Relaxed structures: Pm-3m NiAl(111) on P-1 In4Sn3O12(001)

8 cells of NiAl(111) on 3 of In4Sn3O12(001), with [10-1] along [110]; the film is strained by +1.8% and −0.5% in the plane and +0.0% along its normal. The learned potential PET-MAD placed the film on the substrate, for up to three pairs of terminations. DFT then relaxed up to 6 Å on each side of the interface, with the rest of the substrate held and the rest of the film rigid, and the same atoms of each slab alone.

The interface (56 Al, 48 In, 56 Ni, 144 O and 36 Sn atoms), relaxed in r2SCAN+rVV10:
340
Lattice="5.1666 6.1835 0 -13.3661 6.1835 0 0 0 50.4" pbc="T T F"
O -7.908 5.146 7.649
O -1.73 5.146 7.649
O -8.919 11.33 7.649
O -11.56 6.696 7.904
O -5.382 6.696 7.904
O 0.795 6.696 7.904
In -9.637 5.996 8.036
In -3.459 5.996 8.036
In 2.718 5.996 8.036
O -2.271 2.102 8.45
O -9.46 8.286 8.45
O -3.282 8.286 8.45
Sn -4.256 2.302 8.825
Sn 1.922 2.302 8.825
Sn -5.267 8.485 8.825
O -4.709 4.237 8.975
O 1.469 4.237 8.975
O -5.72 10.421 8.975
In -6.693 5.463 9.266
In -0.515 5.463 9.266
In -7.704 11.647 9.266
O 0.368 1.51 9.845
O -6.821 7.693 9.845
O -0.643 7.693 9.845
O -9.058 6.157 10.119
O -2.88 6.157 10.119
O 3.297 6.157 10.119
Sn -1.524 1.959 10.364
Sn -8.713 8.143 10.364
Sn -2.535 8.143 10.364
O -7.365 3.924 10.718
O -1.188 3.924 10.718
O -8.376 10.108 10.718
O -3.507 2.463 10.825
O -10.696 8.646 10.825
O -4.518 8.646 10.825
In -3.836 4.613 11.119
In 2.342 4.613 11.119
In -4.847 10.797 11.119
O -11.844 5.729 11.335
O -5.666 5.729 11.335
O 0.511 5.729 11.335
In -12.052 7.653 12.187
In -5.874 7.653 12.187
In 0.304 7.653 12.187
O -0.84 1.75 12.297
O -8.028 7.933 12.297
O -1.851 7.933 12.297
Sn -6.798 4.428 12.658
Sn -0.62 4.428 12.658
Sn -7.809 10.612 12.658
O -4.955 3.585 12.824
O 1.222 3.585 12.824
O -8.795 5.096 12.778
O -2.617 5.096 12.778
O 3.561 5.096 12.778
O -5.966 9.768 12.824
O -3.315 1.538 13.776
O -12.842 6.21 13.822
O -6.664 6.21 13.822
O -0.486 6.21 13.822
O -10.503 7.721 13.776
O -4.326 7.721 13.776
Sn -1.483 0.689 13.924
Sn -8.671 6.873 13.924
Sn -2.494 6.873 13.924
O -7.43 3.447 14.37
O -1.253 3.447 14.37
In -3.426 3.617 14.433
In 2.752 3.617 14.433
O -8.441 9.631 14.37
In -4.437 9.801 14.433
O -9.826 5.559 15.204
O -3.649 5.559 15.204
O 2.529 5.559 15.204
In -11.687 6.755 15.515
In -5.51 6.755 15.515
In 0.668 6.755 15.515
O -0.872 1.214 15.85
O -4.77 2.712 15.781
O 1.407 2.712 15.781
O -8.061 7.397 15.85
O -1.883 7.397 15.85
O -5.781 8.895 15.781
Sn -6.68 3.192 16.29
Sn -0.502 3.192 16.29
Sn -7.691 9.376 16.29
O -6.454 5.202 16.669
O -0.277 5.202 16.669
O -7.465 11.385 16.669
O -2.438 3.563 16.915
O -9.626 9.746 16.915
O -3.449 9.746 16.915
In -8.811 5.768 17.104
In -2.633 5.768 17.104
In 3.545 5.768 17.104
O -10.654 7.008 17.423
O -4.476 7.008 17.423
O 1.702 7.008 17.423
Sn -3.774 2.673 18.229
O -5.862 2.927 18.176
O 0.315 2.927 18.176
Sn -10.963 8.856 18.229
Sn -4.785 8.856 18.229
O -6.873 9.111 18.176
In -11.936 5.586 18.712
In -5.759 5.586 18.712
In 0.419 5.586 18.712
O -10.047 4.69 18.889
O -3.869 4.69 18.889
O 2.308 4.69 18.889
O -7.839 6.209 18.893
O -1.661 6.209 18.893
O 4.517 6.209 18.893
O -2.318 2.848 19.79
O -11.715 7.512 19.786
O -5.538 7.512 19.786
O 0.64 7.512 19.786
O -9.507 9.031 19.79
O -3.329 9.031 19.79
In -0.429 1.951 19.967
In -7.617 8.135 19.967
In -1.44 8.135 19.967
Sn -8.591 4.865 20.449
Sn -2.413 4.865 20.449
Sn 3.765 4.865 20.449
O -6.503 4.611 20.502
O -0.325 4.611 20.502
O -7.514 10.794 20.502
O -8.9 6.713 21.255
O -2.722 6.713 21.255
O 3.455 6.713 21.255
In -3.554 1.77 21.575
In -10.743 7.953 21.575
In -4.565 7.953 21.575
O -3.75 3.975 21.763
O 2.428 3.975 21.763
O -4.761 10.158 21.763
O 0.267 2.336 22.01
O -6.922 8.519 22.01
O -0.744 8.519 22.01
Sn -5.685 4.346 22.388
Sn 0.493 4.346 22.388
Sn -6.696 10.529 22.388
O -11.493 6.324 22.828
O -5.316 6.324 22.828
O 0.862 6.324 22.828
O -7.595 4.826 22.898
O -1.417 4.826 22.898
O -8.606 11.009 22.898
In -0.678 0.782 23.163
In -7.866 6.966 23.163
In -1.689 6.966 23.163
O -2.539 1.979 23.475
O -9.727 8.162 23.475
O -3.55 8.162 23.475
In -2.762 3.92 24.245
In -9.95 10.104 24.245
In -3.773 10.104 24.245
O -4.935 4.09 24.309
O 1.243 4.09 24.309
O -5.946 10.274 24.309
Sn -10.882 6.848 24.754
Sn -4.705 6.848 24.754
Sn 1.473 6.848 24.754
O 0.477 1.328 24.856
O -9.05 6 24.902
O -2.873 6 24.902
O 3.305 6 24.902
O -6.712 7.511 24.856
O -0.534 7.511 24.856
O -10.735 8.602 25.844
O -8.402 10.148 25.843
O -3.574 2.41 25.914
Sn 0.554 3.109 25.929
O -7.412 3.999 25.949
O -4.57 8.669 25.906
Sn -5.589 3.075 25.955
O -1.322 3.993 25.968
Sn -6.589 9.285 26.011
O 0.83 5.833 26.398
O -11.519 5.904 26.493
O -5.314 6.019 26.53
In 4.826 6.037 26.458
In -1.337 5.985 26.637
In -7.519 6.087 26.551
O -0.665 1.81 27.168
O -1.484 7.928 27.314
O -7.761 8.014 27.334
In -9.61 9.164 27.543
In -3.406 9.163 27.579
In -2.557 2.92 27.675
O 1.363 3.521 27.761
O -4.88 3.745 27.787
O 3.481 5.109 27.771
O -6.021 9.841 27.961
O -8.864 5.211 28.086
Sn 1.633 5.515 28.255
O -2.711 5.125 28.416
Sn -10.835 5.638 28.414
Sn -4.654 5.733 28.467
O -0.256 5.368 28.782
O 1.57 7.466 28.795
O -10.591 7.654 28.827
O -4.324 7.733 28.866
In 0.422 2.046 28.96
O -12.787 6.119 28.951
O -6.557 6.117 28.968
In -0.38 8.39 29.142
In -6.76 8.278 29.339
O -2.263 9.461 29.352
O -8.594 9.57 29.534
O -1.546 2.76 29.581
Sn -8.037 5.199 30.136
Sn -1.462 4.757 30.237
O -10.319 5.016 30.333
O -4.257 3.303 30.453
O 2.972 5.53 30.502
Sn -8.343 11.306 30.547
O 1.06 3.076 30.594
O -1.239 7.047 30.566
O -8.278 7.225 30.709
In -3.162 8.077 30.73
In -10.233 8.644 30.697
O -4.47 6.071 30.845
In -2.908 1.645 30.947
O -5.832 8.69 31.391
Al -4.189 4.495 31.687
Al -5.705 10.554 31.918
O -0.689 1.483 32.19
Al 0.494 2.811 32.241
Al 2.709 5.299 32.277
Al -0.79 6.689 32.275
Al -5.134 7.065 32.287
Al -8.648 7.478 32.445
Al -7.437 4.117 32.524
Ni -1.438 4.427 32.819
Ni -7.968 12.089 32.906
Ni 1.336 7.061 33.248
Ni -10.624 9.228 33.204
Ni -2.737 7.969 33.27
Ni -6.701 8.569 33.376
Ni -5.388 4.859 33.529
Ni -9.278 5.423 33.46
Al -1.606 1.683 33.777
Al -11.086 6.986 33.864
Al -0.432 8.724 33.935
Al -8.49 10.065 33.93
Al 0.808 4.78 33.981
Al -3.118 5.62 33.998
Al -7.096 6.296 34.131
Al -4.46 9.372 34.102
Ni -6.312 10.892 34.633
Ni -3.404 3.236 34.668
Ni 3.106 5.519 34.66
Ni -0.896 6.409 34.699
Ni 0.621 2.473 34.839
Ni -4.879 7.103 34.79
Ni -8.892 7.799 34.818
Ni -7.442 3.97 34.933
Al -1.248 4.005 35.493
Al -13.216 6.281 35.483
Al 1.353 7.084 35.624
Al -10.615 9.4 35.637
Al -2.659 7.832 35.677
Al -6.672 8.627 35.703
Al -5.191 4.749 35.78
Al -9.279 5.507 35.752
Ni -1.573 1.681 36.272
Ni 0.959 4.734 36.434
Ni -11.047 7.064 36.415
Ni -0.458 8.605 36.439
Ni -8.441 10.193 36.433
Ni -2.983 5.499 36.456
Ni -7.04 6.289 36.507
Ni -4.432 9.357 36.509
Al -3.381 3.175 37.234
Al 3.156 5.552 37.235
Al 0.557 2.423 37.271
Al -7.405 3.963 37.339
Al -0.817 6.286 37.254
Al -4.818 7.054 37.296
Al -8.836 7.847 37.295
Al -6.254 10.937 37.255
Ni -1.222 3.969 38.1
Ni -5.209 4.742 38.1
Ni -9.197 5.514 38.1
Ni -13.184 6.287 38.1
Ni 1.361 7.06 38.1
Ni -2.626 7.833 38.1
Ni -6.613 8.606 38.1
Ni -10.601 9.379 38.1
Al -1.599 1.648 38.952
Al 0.984 4.74 38.952
Al -3.003 5.513 38.952
Al -6.991 6.286 38.952
Al -10.978 7.059 38.952
Al -0.42 8.604 38.952
Al -4.407 9.377 38.952
Al -8.395 10.15 38.952
Ni 0.604 2.42 39.74
Ni -3.384 3.193 39.74
Ni -7.371 3.966 39.74
Ni 3.187 5.512 39.74
Ni -0.8 6.285 39.74
Ni -4.788 7.058 39.74
Ni -8.775 7.831 39.74
Ni -6.192 10.923 39.74
Al -1.182 3.964 40.53
Al -5.169 4.737 40.53
Al -9.157 5.51 40.53
Al -13.144 6.282 40.53
Al 1.401 7.055 40.53
Al -2.586 7.828 40.53
Al -6.573 8.601 40.53
Al -10.561 9.374 40.53
Ni -1.555 1.641 41.446
Ni 1.029 4.733 41.446
Ni -2.959 5.506 41.446
Ni -6.946 6.279 41.446
Ni -10.933 7.052 41.446
Ni -0.375 8.598 41.446
Ni -4.363 9.371 41.446
Ni -8.35 10.144 41.446
Al 0.64 2.413 42.272
Al -3.348 3.186 42.272
Al -7.335 3.958 42.272
Al 3.223 5.504 42.272
Al -0.764 6.277 42.272
Al -4.752 7.05 42.272
Al -8.739 7.823 42.272
Al -6.156 10.915 42.272
Ni -1.14 3.958 42.78
Ni -5.127 4.731 42.78
Ni -9.114 5.503 42.78
Ni -13.102 6.276 42.78
Ni 1.444 7.049 42.78
Ni -2.544 7.822 42.78
Ni -6.531 8.595 42.78
Ni -10.518 9.368 42.78

The strained slab of Pm-3m NiAl(111) alone (56 Al and 56 Ni atoms), relaxed in r2SCAN+rVV10:
112
Lattice="5.1666 6.1835 0 -13.3661 6.1835 0 0 0 24" pbc="T T F"
Al 0.509 2.444 6.82
Al -3.478 3.217 6.819
Al -7.466 3.99 6.819
Al 3.093 5.536 6.819
Al -0.895 6.309 6.819
Al -4.883 7.082 6.819
Al -8.87 7.855 6.819
Al -6.287 10.946 6.819
Ni -1.29 3.991 7.647
Ni -5.277 4.764 7.647
Ni -9.264 5.537 7.648
Ni -13.252 6.31 7.648
Ni 1.294 7.083 7.647
Ni -2.694 7.856 7.647
Ni -6.681 8.629 7.647
Ni -10.668 9.402 7.647
Al -1.665 1.67 8.3
Al 0.918 4.762 8.3
Al -3.069 5.535 8.3
Al -7.056 6.308 8.3
Al -11.044 7.081 8.3
Al -0.486 8.626 8.3
Al -4.473 9.399 8.3
Al -8.46 10.172 8.3
Ni 0.537 2.44 9.235
Ni -3.451 3.213 9.235
Ni -7.438 3.986 9.235
Ni 3.12 5.532 9.235
Ni -0.868 6.305 9.235
Ni -4.855 7.078 9.235
Ni -8.842 7.851 9.235
Ni -6.259 10.943 9.235
Al -1.241 3.979 10.039
Al -5.229 4.752 10.039
Al -9.216 5.525 10.039
Al -13.203 6.298 10.039
Al 1.342 7.071 10.039
Al -2.645 7.844 10.039
Al -6.632 8.617 10.039
Al -10.62 9.39 10.039
Ni -1.61 1.652 10.834
Ni 0.973 4.744 10.834
Ni -3.015 5.516 10.833
Ni -7.002 6.29 10.833
Ni -10.989 7.063 10.834
Ni -0.431 8.608 10.834
Ni -4.419 9.382 10.834
Ni -8.406 10.154 10.834
Al 0.588 2.426 11.687
Al -3.399 3.199 11.687
Al -7.387 3.972 11.687
Al 3.171 5.517 11.687
Al -0.816 6.29 11.687
Al -4.803 7.063 11.687
Al -8.791 7.836 11.687
Al -6.207 10.928 11.687
Ni -1.199 3.971 12.492
Ni -5.187 4.744 12.492
Ni -9.174 5.517 12.492
Ni -13.161 6.29 12.492
Ni 1.384 7.063 12.492
Ni -2.603 7.836 12.492
Ni -6.591 8.609 12.492
Ni -10.578 9.382 12.492
Al -1.577 1.651 13.344
Al 1.007 4.742 13.344
Al -2.981 5.515 13.344
Al -6.968 6.288 13.344
Al -10.955 7.061 13.344
Al -0.397 8.607 13.344
Al -4.385 9.38 13.344
Al -8.372 10.153 13.344
Ni 0.627 2.423 14.132
Ni -3.361 3.196 14.132
Ni -7.348 3.969 14.132
Ni 3.21 5.515 14.132
Ni -0.778 6.287 14.132
Ni -4.765 7.06 14.132
Ni -8.752 7.833 14.132
Ni -6.169 10.925 14.132
Al -1.159 3.966 14.922
Al -5.147 4.739 14.922
Al -9.134 5.512 14.922
Al -13.121 6.285 14.922
Al 1.424 7.058 14.922
Al -2.563 7.831 14.922
Al -6.551 8.604 14.922
Al -10.538 9.377 14.922
Ni -1.532 1.644 15.838
Ni 1.052 4.736 15.838
Ni -2.936 5.509 15.838
Ni -6.923 6.282 15.838
Ni -10.911 7.055 15.838
Ni -0.352 8.601 15.838
Ni -4.34 9.373 15.838
Ni -8.327 10.146 15.838
Al 0.662 2.415 16.664
Al -3.325 3.188 16.664
Al -7.312 3.961 16.664
Al 3.246 5.507 16.664
Al -0.742 6.28 16.664
Al -4.729 7.053 16.664
Al -8.716 7.826 16.664
Al -6.133 10.918 16.664
Ni -1.117 3.96 17.172
Ni -5.104 4.733 17.172
Ni -9.092 5.506 17.172
Ni -13.079 6.279 17.172
Ni 1.466 7.052 17.172
Ni -2.521 7.825 17.172
Ni -6.508 8.598 17.172
Ni -10.496 9.371 17.172

The interface (56 Al, 48 In, 56 Ni, 144 O and 36 Sn atoms), relaxed in r2SCAN+rVV10:
340
Lattice="5.1666 6.1835 0 -13.3661 6.1835 0 0 0 50.4" pbc="T T F"
O -13.145 6.441 7.659
O -6.968 6.441 7.659
O -0.79 6.441 7.659
O -3.29 1.635 7.79
O -10.478 7.819 7.79
O -4.301 7.819 7.79
Sn -1.435 1.059 8.193
Sn -8.624 7.242 8.193
Sn -2.446 7.242 8.193
O -1.175 3.173 8.39
O -8.364 9.357 8.39
O -2.186 9.357 8.39
In -3.239 3.551 8.697
In 2.939 3.551 8.697
In -4.25 9.735 8.697
O -9.763 5.561 8.999
O -3.585 5.561 8.999
O 2.593 5.561 8.999
In -11.782 6.718 9.233
In -5.605 6.718 9.233
In 0.573 6.718 9.233
O -4.769 2.676 9.791
O 1.408 2.676 9.791
O -5.78 8.859 9.791
O -0.877 1.22 10.161
O -8.065 7.404 10.161
O -1.887 7.404 10.161
Sn -6.633 3.22 10.322
Sn -0.455 3.22 10.322
Sn -7.644 9.403 10.322
O -6.379 5.202 10.56
O -0.201 5.202 10.56
O -7.39 11.386 10.56
O -2.459 3.621 10.88
O -9.647 9.805 10.88
O -3.47 9.805 10.88
In -8.941 5.779 11.14
In -2.764 5.779 11.14
In 3.414 5.779 11.14
O -10.73 6.997 11.329
O -4.552 6.997 11.329
O 1.626 6.997 11.329
Sn -3.785 2.646 12.2
O -5.853 3.021 12.212
O 0.324 3.021 12.212
Sn -10.973 8.829 12.2
Sn -4.796 8.829 12.2
O -6.864 9.204 12.212
In -11.96 5.579 12.64
In -5.782 5.579 12.64
In 0.395 5.579 12.64
O -10.047 4.69 12.853
O -3.869 4.69 12.853
O 2.308 4.69 12.853
O -7.839 6.209 12.857
O -1.661 6.209 12.857
O 4.517 6.209 12.857
O -2.318 2.848 13.754
O -11.715 7.512 13.75
O -5.538 7.512 13.75
O 0.64 7.512 13.75
O -9.507 9.031 13.754
O -3.329 9.031 13.754
In -0.429 1.951 13.931
In -7.617 8.135 13.931
In -1.44 8.135 13.931
Sn -8.591 4.865 14.414
Sn -2.413 4.865 14.414
Sn 3.765 4.865 14.414
O -6.503 4.611 14.467
O -0.325 4.611 14.467
O -7.514 10.794 14.467
O -8.9 6.713 15.22
O -2.722 6.713 15.22
O 3.455 6.713 15.22
In -3.554 1.77 15.539
In -10.743 7.953 15.539
In -4.565 7.953 15.539
O -3.75 3.975 15.728
O 2.428 3.975 15.728
O -4.761 10.158 15.728
O 0.267 2.336 15.974
O -6.922 8.519 15.974
O -0.744 8.519 15.974
Sn -5.685 4.346 16.353
Sn 0.493 4.346 16.353
Sn -6.696 10.529 16.353
O -11.493 6.324 16.793
O -5.316 6.324 16.793
O 0.862 6.324 16.793
O -7.595 4.826 16.862
O -1.417 4.826 16.862
O -8.606 11.009 16.862
In -0.678 0.782 17.127
In -7.866 6.966 17.127
In -1.689 6.966 17.127
O -2.539 1.979 17.439
O -9.727 8.162 17.439
O -3.55 8.162 17.439
In -2.762 3.92 18.21
In -9.95 10.104 18.21
In -3.773 10.104 18.21
O -4.935 4.09 18.273
O 1.243 4.09 18.273
O -5.946 10.274 18.273
Sn -10.882 6.848 18.719
Sn -4.705 6.848 18.719
Sn 1.473 6.848 18.719
O 0.477 1.328 18.821
O -6.712 7.511 18.821
O -0.534 7.511 18.821
O -9.05 6 18.867
O -2.873 6 18.867
O 3.305 6 18.867
O -7.41 3.953 19.819
O -1.232 3.953 19.819
O -8.421 10.136 19.819
O -3.57 2.441 19.865
O -10.759 8.625 19.865
O -4.581 8.625 19.865
Sn -5.578 3.104 19.967
Sn 0.6 3.104 19.967
Sn -6.589 9.287 19.967
O -11.525 5.862 20.412
O -5.347 5.862 20.412
O 0.83 5.862 20.412
In -7.521 6.032 20.476
In -1.343 6.032 20.476
In 4.834 6.032 20.476
O -0.555 1.79 21.246
O -7.743 7.973 21.246
O -1.566 7.973 21.246
In -2.416 2.986 21.558
In -9.604 9.17 21.558
In -3.427 9.17 21.558
O -8.865 5.126 21.823
O -2.688 5.126 21.823
O 3.49 5.126 21.823
O -4.967 3.628 21.893
O 1.211 3.628 21.893
O -5.978 9.812 21.893
Sn -10.775 5.607 22.333
Sn -4.597 5.607 22.333
Sn 1.58 5.607 22.333
O -10.549 7.616 22.711
O -4.371 7.616 22.711
O 1.806 7.616 22.711
O -12.71 5.978 22.958
O -6.532 5.978 22.958
O -0.355 5.978 22.958
In 0.461 1.999 23.146
In -6.728 8.183 23.146
In -0.55 8.183 23.146
O -1.382 3.239 23.466
O -8.571 9.423 23.466
O -2.393 9.423 23.466
O -9.957 5.342 24.219
O -3.78 5.342 24.219
O 2.398 5.342 24.219
Sn -7.869 5.087 24.272
Sn -1.692 5.087 24.272
Sn -8.88 11.271 24.272
In -2.665 1.818 24.754
In -9.854 8.001 24.754
In -3.676 8.001 24.754
O -0.776 0.921 24.931
O -4.745 2.44 24.935
O 1.433 2.44 24.935
O -7.964 7.104 24.931
O -1.787 7.104 24.931
O -5.756 8.623 24.935
O -2.396 3.716 25.782
O -0.191 5.248 25.839
O -6.422 5.265 25.822
In -4.528 4.373 25.931
O -3.454 9.917 25.862
O -9.593 9.951 25.868
O -7.418 11.47 25.925
In 1.697 4.353 26.04
In -5.528 10.508 25.99
Sn -0.336 7.295 26.437
Sn 0.643 1.137 26.467
O -4.419 7.013 26.494
Sn -6.493 7.237 26.51
O 1.773 7.067 26.579
O -10.674 7.237 26.729
O -5.879 2.982 27.204
O 0.42 2.907 27.445
O -6.672 9.072 27.395
In -1.397 4.216 27.545
In -7.709 4.183 27.691
O -1.677 6.417 27.679
In -8.553 10.348 27.651
O -7.847 6.371 27.825
O -3.633 4.675 27.881
O -10.002 4.9 27.993
O 4.565 6.455 28.037
O 2.304 4.776 28.102
Sn -3.546 6.686 28.302
Sn 2.533 6.787 28.462
Sn -9.697 6.867 28.485
O -2.335 2.631 28.927
O -5.42 6.49 28.854
O 0.599 7.319 28.907
O -3.602 8.645 28.864
O -9.352 8.838 28.932
In -4.722 3.217 28.953
In -5.586 9.58 29.24
In 1.437 3.279 29.388
O -0.457 4.607 29.499
O -6.708 3.87 29.64
O -11.447 7.231 29.614
O -7.53 10.6 29.55
In -0.039 0.183 30.286
O 2.921 6.191 30.435
O -2.221 6.797 30.502
O -4.05 4.218 30.635
In -6.102 5.739 30.582
In -0.042 6.37 30.614
O -0.161 2.347 30.737
Sn -1.927 3.672 30.66
O -9.321 4.335 30.653
O -9.074 6.966 30.665
O -6.409 8.274 30.664
Sn -2.838 8.928 30.864
Sn -8.395 9.136 30.872
O 2.535 3.041 31.301
Al -10.753 7.415 31.342
Al -8.819 5.532 31.829
O -5.805 2.733 32.179
Al 2.381 6.125 32.164
Al -4.479 3.907 32.343
Al -2.256 6.522 32.3
Al -5.877 7.901 32.335
Al -0.258 2.643 32.494
Al -7.195 11.55 32.552
Ni 0.328 7.28 32.974
Ni 1.841 3.685 33.135
Ni -2.184 4.282 33.137
Ni -6.426 5.572 33.054
Ni -3.676 8.296 33.212
Ni -7.652 9.288 33.319
Ni -0.81 0.551 33.429
Ni -10.331 6.178 33.418
Al -1.471 9.161 33.813
Al -2.685 2.097 33.92
Al -0.017 5.151 33.854
Al -5.397 10.012 33.946
Al -4.151 6.055 34.004
Al -8.099 6.974 34.018
Al -9.437 10.667 34.022
Al -11.995 7.62 34.129
Ni -8.395 4.567 34.597
Ni 2.106 6.005 34.659
Ni -1.859 6.808 34.669
Ni -5.856 7.696 34.733
Ni -0.485 2.935 34.808
Ni -4.389 3.774 34.811
Ni -9.82 8.408 34.85
Ni -7.246 11.472 34.916
Al 0.341 7.581 35.51
Al 1.747 3.744 35.617
Al -2.218 4.505 35.604
Al -6.23 5.307 35.554
Al -3.605 8.395 35.605
Al -0.865 0.635 35.73
Al -10.168 6.059 35.727
Al -7.614 9.157 35.691
Ni -1.383 9.161 36.343
Ni -2.643 2.188 36.435
Ni -0.032 5.289 36.389
Ni -3.984 6.033 36.432
Ni -5.411 9.915 36.43
Ni -7.974 6.832 36.471
Ni -11.992 7.612 36.504
Ni -9.4 10.667 36.477
Al -8.358 4.491 37.225
Al 2.152 6.048 37.245
Al -1.802 6.841 37.232
Al -0.422 2.973 37.279
Al -4.401 3.733 37.264
Al -5.774 7.593 37.256
Al -9.786 8.373 37.293
Al -7.201 11.461 37.322
Ni -0.792 0.639 38.091
Ni 1.792 3.731 38.091
Ni -2.196 4.503 38.091
Ni -6.183 5.276 38.091
Ni -10.171 6.049 38.091
Ni 0.387 7.595 38.091
Ni -3.6 8.368 38.091
Ni -7.587 9.141 38.091
Al -2.573 2.183 38.943
Al 0.01 5.275 38.943
Al -3.977 6.048 38.943
Al -7.965 6.821 38.943
Al -11.952 7.593 38.943
Al -1.394 9.139 38.943
Al -5.381 9.912 38.943
Al -9.369 10.685 38.943
Ni -0.37 2.955 39.731
Ni -4.358 3.728 39.731
Ni -8.345 4.501 39.731
Ni 2.213 6.047 39.731
Ni -1.774 6.82 39.731
Ni -5.761 7.593 39.731
Ni -9.749 8.366 39.731
Ni -7.166 11.458 39.731
Al -0.752 0.634 40.521
Al 1.832 3.726 40.521
Al -2.156 4.499 40.521
Al -6.143 5.271 40.521
Al -10.13 6.045 40.521
Al 0.427 7.59 40.521
Al -3.56 8.363 40.521
Al -7.547 9.136 40.521
Ni -2.528 2.176 41.437
Ni 0.055 5.268 41.437
Ni -3.933 6.041 41.437
Ni -7.92 6.814 41.437
Ni -11.907 7.587 41.437
Ni -1.349 9.133 41.437
Ni -5.337 9.906 41.437
Ni -9.324 10.679 41.437
Al -0.334 2.948 42.263
Al -4.322 3.72 42.263
Al -8.309 4.493 42.263
Al 2.249 6.039 42.263
Al -1.738 6.812 42.263
Al -5.726 7.585 42.263
Al -9.713 8.358 42.263
Al -7.13 11.45 42.263
Ni -0.71 0.628 42.771
Ni 1.874 3.72 42.771
Ni -2.114 4.492 42.771
Ni -6.101 5.266 42.771
Ni -10.088 6.038 42.771
Ni 0.47 7.584 42.771
Ni -3.518 8.357 42.771
Ni -7.505 9.13 42.771
